Relaxed crystal structures

Sr2Au3Ga2 (Cmcm), relaxed in r2SCAN:
{"group": "Cmcm", "cell": {"a": 4.379, "b": 19.802, "c": 7.514}, "sites": [["Sr", "4c", 0, 0.0544, 0.25], ["Sr", "4c", 0, 0.844, 0.25], ["Au", "4c", 0, 0.221, 0.25], ["Au", "8f", 0, 0.4344, 0.0568], ["Ga", "8f", 0, 0.3076, 0.5616]]}

Sr2Au3Cd5 (Cmc21), relaxed in r2SCAN:
{"group": "Cmc2_1", "cell": {"a": 4.724, "b": 26.887, "c": 7.621}, "sites": [["Sr", "4a", 0, 0.0216, 0], ["Sr", "4a", 0, 0.3237, 0.0605], ["Au", "4a", 0, 0.1103, 0.7386], ["Au", "4a", 0, 0.2671, 0.5703], ["Au", "4a", 0, 0.4518, 0.7898], ["Cd", "4a", 0, 0.1031, 0.355], ["Cd", "4a", 0, 0.2073, 0.261], ["Cd", "4a", 0, 0.2062, 0.8757], ["Cd", "4a", 0, 0.3732, 0.5237], ["Cd", "4a", 0, 0.4462, 0.1785]]}

Sr2Au3Cd5 (Ibam), relaxed in r2SCAN:
{"group": "Ibam", "cell": {"a": 11.565, "b": 13.556, "c": 6.437}, "sites": [["Sr", "8j", 0.2298, 0.3808, 0], ["Au", "8j", 0.1574, 0.1105, 0], ["Au", "4b", 0.5, 0, 0.25], ["Cd", "4a", 0, 0, 0.25], ["Cd", "8g", 0, 0.2168, 0.25], ["Cd", "8j", 0.3892, 0.1378, 0]]}

Sr2Au3In2 (Cmcm), relaxed in r2SCAN:
{"group": "Cmcm", "cell": {"a": 4.485, "b": 20.299, "c": 7.942}, "sites": [["Sr", "4c", 0, 0.056, 0.25], ["Sr", "4c", 0, 0.8525, 0.25], ["Au", "4c", 0, 0.2261, 0.25], ["Au", "8f", 0, 0.4387, 0.0662], ["In", "8f", 0, 0.3077, 0.5536]]}

Ba2Sr2Au3 (I213), relaxed in r2SCAN:
{"group": "I2_13", "cell": {"a": 9.861}, "sites": [["Ba", "8a", 0.3136, 0.3136, 0.3136], ["Sr", "8a", 0.064, 0.064, 0.064], ["Au", "12b", 0.365, 0, 0.25]]}

Ba2Sr2Au3 (Cmcm), relaxed in r2SCAN:
{"group": "Cmcm", "cell": {"a": 4.317, "b": 12.052, "c": 19.12}, "sites": [["Ba", "8f", 0, 0.2663, 0.1231], ["Sr", "4a", 0, 0, 0], ["Sr", "4c", 0, -0.0044, 0.25], ["Au", "8f", 0, 0.5473, 0.1245], ["Au", "4c", 0, 0.7061, 0.25]]}

Sr3Au4Ge4 (Immm), relaxed in r2SCAN:
{"group": "Immm", "cell": {"a": 4.495, "b": 4.523, "c": 25.472}, "sites": [["Sr", "2a", 0, 0, 0], ["Sr", "4j", 0.5, 0, 0.1492], ["Au", "4i", 0, 0, 0.2494], ["Au", "4j", 0.5, 0, 0.4041], ["Ge", "4i", 0, 0, 0.4514], ["Ge", "4j", 0.5, 0, 0.304]]}

Sr3Au4Ga4 (Immm), relaxed in r2SCAN:
{"group": "Immm", "cell": {"a": 4.548, "b": 4.515, "c": 25.535}, "sites": [["Sr", "2a", 0, 0, 0], ["Sr", "4j", 0.5, 0, 0.1486], ["Au", "4i", 0, 0, 0.2478], ["Au", "4j", 0.5, 0, 0.4021], ["Ga", "4i", 0, 0, 0.4506], ["Ga", "4j", 0.5, 0, 0.3012]]}

Sr3Au4Ga4 (Immm), relaxed in r2SCAN:
{"group": "Immm", "cell": {"a": 4.378, "b": 4.506, "c": 26.423}, "sites": [["Sr", "2a", 0, 0, 0], ["Sr", "4j", 0.5, 0, 0.3508], ["Au", "4i", 0, 0, 0.4463], ["Au", "4j", 0.5, 0, 0.1961], ["Ga", "4i", 0, 0, 0.2504], ["Ga", "4j", 0.5, 0, 0.0992]]}
